Relaxed structures: P63mc Ru7B3(0001) on Pbam Y4C5(010)

1 cell of Ru7B3(0001) on 2 of Y4C5(010), with [2-1-10] along [001]; the film is strained by +1.7% and −1.8% in the plane and +0.2% along its normal. The learned potential PET-MAD placed the film on the substrate, for up to three pairs of terminations. DFT then relaxed up to 6 Å on each side of the interface, with the rest of the substrate held and the rest of the film rigid, and the same atoms of each slab alone.

The interface (15 B, 20 C, 35 Ru and 16 Y atoms), relaxed in r2SCAN+rVV10:
86
Lattice="-7.3226 0 0 -3.6613 -6.5671 0 0 0 35.84" pbc="T T F"
Y -5.496 -1.56 6.891
Y -1.835 -1.56 6.891
C -7.326 -0.076 7.389
C -3.664 -0.076 7.389
Y -9.153 -4.989 7.777
Y -5.492 -4.989 7.777
C -5.493 -2.556 9.091
C -1.832 -2.556 9.091
Y -7.322 -0.709 9.71
Y -3.66 -0.709 9.71
C -9.153 -5.609 10.055
C -5.491 -5.609 10.055
C -5.494 -2.372 10.418
C -1.833 -2.372 10.418
Y -7.322 -3.991 10.877
Y -3.661 -3.991 10.877
C -9.156 -5.906 11.355
C -5.495 -5.906 11.355
Y -5.492 -1.7 12.731
Y -1.834 -1.7 12.73
C -3.663 -3.301 13.198
C -7.324 -3.27 13.257
Y -9.156 -4.885 13.719
Y -5.491 -4.885 13.719
C -5.48 -0.663 15.065
C -1.845 -0.663 15.065
Y -3.662 -2.616 15.622
Y -7.324 -2.544 15.668
C -9.178 -4.241 15.944
C -5.469 -4.241 15.944
C -5.389 -0.91 16.363
C -1.936 -0.91 16.363
Y -7.324 -5.596 16.774
Y -3.663 -5.927 16.924
C -9.317 -3.864 17.246
C -5.33 -3.864 17.247
Ru -5.066 -1.335 18.177
Ru -2.258 -1.335 18.177
Ru -3.661 -3.644 18.498
B -8.741 -3.473 18.616
B -5.905 -3.472 18.615
B -7.321 -6.411 19.033
Ru -7.323 -1.876 19.518
Ru -9.564 -5.921 19.784
Ru -5.083 -5.92 19.785
Ru -7.324 -4.484 19.83
Ru -5.072 -3.146 20.685
Ru -2.253 -3.144 20.684
Ru -3.663 -0.844 20.729
B -3.66 -4.788 20.931
B -5.838 -1.095 20.965
B -1.486 -1.095 20.964
Ru -7.325 -2.721 22.067
Ru -0.003 -0.004 22.138
Ru -8.708 -5.266 22.15
Ru -5.941 -5.266 22.151
Ru -3.663 -3.904 22.98
Ru -5.03 -1.453 22.965
Ru -2.295 -1.449 22.966
B -8.891 -3.484 23.322
B -5.758 -3.483 23.322
B -7.326 -6.337 23.372
Ru -9.642 -5.86 24.463
Ru -5.008 -5.857 24.466
Ru -7.323 -4.454 24.471
Ru -7.327 -1.716 24.452
Ru -5.024 -3.092 25.305
Ru -2.305 -3.089 25.304
Ru -3.665 -0.634 25.298
B -3.662 -4.744 25.743
B -5.723 -1.068 25.716
B -1.607 -1.067 25.714
Ru -8.625 -5.227 26.79
Ru -6.027 -5.222 26.791
Ru -7.327 -2.918 26.786
Ru -7.329 -0.09 26.774
Ru -3.663 -3.905 27.685
Ru -5.015 -1.462 27.674
Ru -2.314 -1.464 27.674
B -7.325 -6.442 28.365
B -9.001 -3.423 28.351
B -5.649 -3.424 28.355
Ru -9.695 -5.92 28.93
Ru -4.954 -5.921 28.931
Ru -7.325 -1.619 28.933
Ru -7.327 -4.443 28.999

The slab of Pbam Y4C5(010) alone (20 C and 16 Y atoms), relaxed in r2SCAN+rVV10:
36
Lattice="-7.3226 0 0 -3.6613 -6.5671 0 0 0 24" pbc="T T F"
Y -5.496 -1.56 6.801
Y -1.835 -1.56 6.801
C -7.326 -0.076 7.3
C -3.664 -0.076 7.3
Y -9.153 -4.989 7.687
Y -5.492 -4.989 7.687
C -5.493 -2.556 9.001
C -1.832 -2.556 9.001
Y -7.322 -0.709 9.621
Y -3.66 -0.709 9.621
C -9.153 -5.609 9.965
C -5.491 -5.609 9.965
C -5.494 -2.372 10.328
C -1.833 -2.372 10.328
Y -7.322 -3.991 10.788
Y -3.661 -3.991 10.788
C -9.156 -5.906 11.266
C -5.495 -5.906 11.266
Y -5.519 -1.722 12.632
Y -1.806 -1.722 12.633
C -3.661 -3.281 13.149
C -7.324 -3.311 13.232
Y -9.156 -4.945 13.609
Y -5.489 -4.946 13.609
C -5.491 -0.565 14.966
C -1.829 -0.561 14.969
Y -3.661 -2.637 15.42
Y -7.323 -2.796 15.661
C -9.256 -4.285 15.969
C -5.394 -4.287 15.967
C -5.493 -1.025 16.193
C -1.825 -1.03 16.194
Y -3.659 -5.973 16.683
Y -7.315 -6.086 16.963
C -9.007 -4.494 17.224
C -5.618 -4.491 17.225

The strained slab of P63mc Ru7B3(0001) alone (15 B and 35 Ru atoms), relaxed in r2SCAN+rVV10:
50
Lattice="-7.3226 0 0 -3.6613 -6.5671 0 0 0 24" pbc="T T F"
Ru -3.658 -3.894 6.894
B -8.879 -3.529 6.934
B -5.762 -3.529 6.934
Ru -4.946 -1.536 6.871
Ru -2.369 -1.538 6.875
B -7.32 -6.338 6.962
Ru -7.317 -1.981 7.608
Ru -9.471 -5.827 7.761
Ru -5.167 -5.831 7.766
Ru -7.32 -4.483 7.991
B -3.658 -4.809 9.023
Ru -5.028 -3.096 8.966
Ru -2.291 -3.095 8.967
B -5.83 -1.046 8.986
B -1.488 -1.048 8.989
Ru -3.66 -0.645 8.956
Ru -8.746 -5.292 10.223
Ru -5.896 -5.292 10.223
Ru -7.321 -2.666 10.163
Ru -7.322 -0.036 10.217
Ru -3.661 -3.921 11.131
Ru -5.034 -1.426 11.105
Ru -2.289 -1.425 11.104
B -8.87 -3.478 11.406
B -5.774 -3.479 11.407
B -7.322 -6.308 11.467
Ru -9.64 -5.86 12.575
Ru -5.007 -5.857 12.578
Ru -7.322 -4.454 12.582
Ru -7.325 -1.716 12.563
Ru -5.022 -3.092 13.417
Ru -2.303 -3.089 13.416
Ru -3.664 -0.634 13.409
B -5.722 -1.068 13.828
B -1.605 -1.067 13.826
B -3.661 -4.744 13.855
Ru -8.623 -5.227 14.902
Ru -6.026 -5.222 14.903
Ru -7.325 -2.918 14.898
Ru -7.327 -0.09 14.886
Ru -3.662 -3.905 15.797
Ru -5.014 -1.462 15.786
Ru -2.312 -1.464 15.785
B -7.324 -6.442 16.477
B -8.999 -3.423 16.463
B -5.647 -3.424 16.466
Ru -9.693 -5.92 17.042
Ru -4.953 -5.921 17.042
Ru -7.324 -1.619 17.045
Ru -7.326 -4.443 17.111

The interface (15 B, 20 C, 35 Ru and 16 Y atoms), relaxed in r2SCAN+rVV10:
86
Lattice="-7.3226 0 0 -3.6613 -6.5671 0 0 0 35.84" pbc="T T F"
Y -5.496 -1.56 6.851
Y -1.835 -1.56 6.851
C -7.326 -0.076 7.35
C -3.664 -0.076 7.35
Y -9.153 -4.989 7.738
Y -5.492 -4.989 7.738
C -5.493 -2.556 9.052
C -1.832 -2.556 9.052
Y -7.322 -0.709 9.671
Y -3.66 -0.709 9.671
C -9.153 -5.609 10.015
C -5.491 -5.609 10.015
C -5.494 -2.372 10.379
C -1.833 -2.372 10.379
Y -7.322 -3.991 10.838
Y -3.661 -3.991 10.838
C -9.156 -5.906 11.316
C -5.495 -5.906 11.316
Y -5.487 -1.725 12.67
Y -1.829 -1.7 12.723
C -7.299 -3.286 13.205
C -3.676 -3.297 13.245
Y -9.144 -4.871 13.592
Y -5.498 -4.913 13.705
C -5.535 -0.426 14.853
C -1.838 -0.759 15.147
Y -7.309 -2.717 15.66
Y -3.61 -2.744 15.695
C -9.073 -4.405 15.867
C -5.444 -1.112 15.924
C -5.495 -4.311 15.993
C -1.764 -1.032 16.445
Y -3.629 -5.876 16.745
Y -7.409 -6.088 16.873
C -9.041 -4.01 17.153
C -5.782 -4.199 17.312
Ru -1.601 -1.178 18.388
Ru -7.466 -3.687 18.583
Ru -2.878 -3.704 18.735
Ru -5.202 -5.013 19.03
Ru -10.258 -6.415 19.651
Ru -7.498 -6.423 19.713
Ru -5.196 -2.364 19.662
B -7.311 -1.87 19.754
B -3.102 -1.865 19.815
B -8.845 -4.763 19.95
Ru -1.541 -0.28 20.951
Ru -6.63 -4.262 21.056
Ru -3.81 -4.263 21.087
Ru -8.864 -2.895 21.065
Ru -8.884 -5.639 21.947
Ru -6.571 -1.532 21.869
Ru -3.873 -1.53 21.881
B -6.768 -6.079 22.233
B -3.664 -6.08 22.249
B -5.222 -3.23 22.324
Ru -1.556 -1.253 23.347
Ru -5.234 -5.109 23.426
Ru -7.519 -3.672 23.386
Ru -2.918 -3.681 23.406
Ru -10.229 -6.469 24.217
Ru -7.543 -6.455 24.221
Ru -5.21 -2.296 24.207
B -7.31 -1.929 24.633
B -3.13 -1.938 24.633
B -8.876 -4.756 24.65
Ru -6.595 -4.258 25.725
Ru -3.841 -4.263 25.726
Ru -1.562 -0.202 25.704
Ru -8.882 -2.888 25.813
Ru -8.881 -5.62 26.609
Ru -6.591 -1.526 26.618
Ru -3.848 -1.522 26.617
B -6.784 -6.022 26.895
B -3.655 -6.03 26.891
B -5.217 -3.22 26.947
Ru -5.215 -5.088 28.081
Ru -1.556 -1.166 28.139
Ru -7.453 -3.737 28.156
Ru -2.979 -3.736 28.153
Ru -7.51 -6.454 28.769
Ru -10.251 -6.449 28.768
Ru -5.215 -2.332 28.789
B -8.877 -4.876 29.005
B -7.229 -1.897 28.999
B -3.201 -1.899 29.001

The strained slab of P63mc Ru7B3(0001) alone (15 B and 35 Ru atoms), relaxed in r2SCAN+rVV10:
50
Lattice="-7.3226 0 0 -3.6613 -6.5671 0 0 0 24" pbc="T T F"
Ru -7.457 -3.699 6.902
Ru -2.958 -3.698 6.904
Ru -1.546 -1.131 6.858
Ru -5.205 -5.073 7.092
Ru -10.17 -6.462 7.864
Ru -7.566 -6.458 7.865
Ru -5.208 -2.208 7.859
B -7.295 -1.898 7.924
B -3.12 -1.896 7.926
B -8.869 -4.757 7.985
Ru -6.541 -4.259 9.173
Ru -3.873 -4.259 9.174
Ru -8.868 -2.854 9.177
Ru -1.547 -0.09 9.16
Ru -8.869 -5.587 10.073
Ru -6.576 -1.486 10.054
Ru -3.837 -1.483 10.055
B -6.791 -6.01 10.443
B -3.626 -6.01 10.444
B -5.206 -3.175 10.468
Ru -7.524 -3.639 11.509
Ru -2.884 -3.647 11.511
Ru -1.546 -1.252 11.486
Ru -5.21 -5.058 11.577
Ru -10.215 -6.452 12.367
Ru -7.528 -6.438 12.37
Ru -5.196 -2.278 12.356
B -8.861 -4.739 12.799
B -7.295 -1.912 12.782
B -3.116 -1.921 12.782
Ru -6.58 -4.241 13.874
Ru -3.826 -4.245 13.875
Ru -1.547 -0.184 13.854
Ru -8.867 -2.871 13.962
Ru -8.866 -5.603 14.758
Ru -6.576 -1.509 14.767
Ru -3.834 -1.504 14.766
B -6.769 -6.005 15.045
B -3.64 -6.013 15.04
B -5.202 -3.203 15.096
Ru -5.201 -5.071 16.23
Ru -7.438 -3.72 16.305
Ru -2.964 -3.719 16.302
Ru -1.541 -1.149 16.288
Ru -10.236 -6.432 16.917
Ru -7.495 -6.436 16.919
Ru -5.201 -2.314 16.938
B -7.215 -1.88 17.148
B -3.186 -1.881 17.15
B -8.862 -4.859 17.154

The interface (15 B, 20 C, 35 Ru and 16 Y atoms), relaxed in r2SCAN+rVV10:
86
Lattice="-7.3226 0 0 -3.6613 -6.5671 0 0 0 35.84" pbc="T T F"
C -5.495 -2.232 6.67
C -1.833 -2.232 6.67
Y -7.328 -0.622 7.107
Y -3.667 -0.622 7.107
C -9.156 -5.583 7.551
C -5.495 -5.583 7.551
C -5.498 -2.227 7.965
C -1.837 -2.227 7.965
Y -7.326 -3.907 8.302
Y -3.664 -3.907 8.302
C -9.156 -5.927 8.829
C -5.495 -5.927 8.829
Y -5.495 -1.661 10.272
Y -1.833 -1.661 10.272
C -7.325 -3.291 10.705
C -3.664 -3.291 10.705
Y -9.153 -4.885 11.232
Y -5.492 -4.885 11.232
C -1.832 -0.577 12.599
C -5.493 -0.674 12.72
Y -7.312 -2.611 13.079
Y -3.674 -2.611 13.079
C -9.154 -4.225 13.542
C -5.493 -4.2 13.494
C -1.832 -0.986 13.854
C -5.493 -0.965 14.016
Y -7.316 -5.883 14.334
Y -3.67 -5.884 14.334
C -5.493 -3.923 14.795
C -9.155 -4.08 14.86
Y -1.833 -1.737 16.124
Y -5.494 -1.563 16.381
C -7.215 -6.539 16.612
C -3.773 -6.538 16.613
Y -5.494 -4.766 17.046
Y -9.155 -5.076 17.259
Ru -3.238 -0.525 18.443
Ru -0.426 -0.525 18.444
Ru -1.832 -2.834 18.781
B -7.034 -2.588 18.794
B -3.95 -2.586 18.793
B -5.491 -5.542 19.289
Ru -5.49 -0.965 19.72
Ru -7.646 -4.971 19.924
Ru -3.335 -4.974 19.928
Ru -5.49 -3.502 19.892
Ru -7.752 -2.262 20.895
Ru -3.232 -2.263 20.898
Ru -5.492 -6.556 20.966
B -9.152 -3.928 21.092
B -6.987 -0.192 21.113
B -3.997 -0.188 21.114
Ru -5.494 -1.878 22.246
Ru -9.158 -5.721 22.272
Ru -6.861 -4.398 22.33
Ru -4.127 -4.396 22.331
Ru -3.215 -0.588 23.143
Ru -0.449 -0.586 23.147
Ru -1.832 -3.063 23.155
B -7.058 -2.624 23.506
B -3.929 -2.623 23.506
B -5.495 -5.485 23.552
Ru -7.81 -5.007 24.641
Ru -3.177 -5.004 24.644
Ru -5.492 -3.602 24.649
Ru -5.495 -0.864 24.63
Ru -5.495 -6.349 25.476
Ru -7.796 -2.237 25.482
Ru -3.192 -2.24 25.484
B -9.153 -3.892 25.921
B -7.098 -0.215 25.893
B -3.892 -0.216 25.894
Ru -9.158 -5.805 26.953
Ru -6.794 -4.375 26.968
Ru -4.196 -4.37 26.97
Ru -5.495 -2.065 26.965
Ru -1.832 -3.053 27.863
Ru -3.184 -0.609 27.852
Ru -0.482 -0.612 27.852
B -5.494 -5.59 28.543
B -7.169 -2.571 28.53
B -3.817 -2.571 28.533
Ru -7.863 -5.068 29.108
Ru -3.123 -5.069 29.109
Ru -5.494 -0.767 29.112
Ru -5.496 -3.591 29.177
